Relaxed crystal structures

NaFe2F6 (P1), relaxed in r2SCAN+U:
{"group": "P1", "cell": {"a": 5.32, "b": 5.326, "c": 5.968, "alpha": 64.32, "beta": 63.93, "gamma": 60.69}, "sites": [["Na", "1a", 0, 0, 0], ["Fe", "1a", 0.4846, 0.4905, 0.5316], ["Fe", "1a", 0.8083, 0.8087, 0.5797], ["F", "1a", 0.1081, 0.4185, 0.7529], ["F", "1a", 0.2306, 0.8253, 0.3287], ["F", "1a", 0.4196, 0.7055, 0.7599], ["F", "1a", 0.6118, 0.2251, 0.3321], ["F", "1a", 0.7111, 0.1093, 0.7529], ["F", "1a", 0.8275, 0.6144, 0.337]]}

Na2Fe5F12 (P-1), relaxed in r2SCAN+U:
{"group": "P-1", "cell": {"a": 6.391, "b": 9.409, "c": 6.419, "alpha": 56.16, "beta": 120.12, "gamma": 120.28}, "sites": [["Fe", "1d", 0.5, 0, 0], ["Fe", "2i", -0.0131, 0.3364, -0.0367], ["Fe", "2i", 0.4802, 0.338, -0.0369], ["Na", "2i", 0.1471, 0.8979, 0.446], ["F", "2i", 0.4355, 0.0786, 0.2121], ["F", "2i", 0.8673, 0.0595, 0.2152], ["F", "2i", 0.9095, 0.7096, 0.2294], ["F", "2i", 0.4068, 0.7195, 0.2286], ["F", "2i", 0.3808, 0.3919, 0.1814], ["F", "2i", 0.891, 0.3757, 0.1866]]}

NaFe2F6 (Pc), relaxed in r2SCAN+U:
{"group": "Pn", "cell": {"a": 5.328, "b": 5.575, "c": 7.751, "beta": 90.32}, "sites": [["Fe", "2a", 0, 0.7577, 0], ["Fe", "2a", 0.0022, 0.7575, 0.5004], ["Na", "2a", 0.5196, 0.6864, 0.2498], ["F", "2a", 0.1058, 0.7767, 0.2399], ["F", "2a", 0.914, 0.7171, 0.7606], ["F", "2a", 0.697, 0.9444, 0.0515], ["F", "2a", 0.2844, 0.5392, 0.9616], ["F", "2a", 0.18, 0.0454, 0.9439], ["F", "2a", 0.794, 0.4792, 0.0505]]}
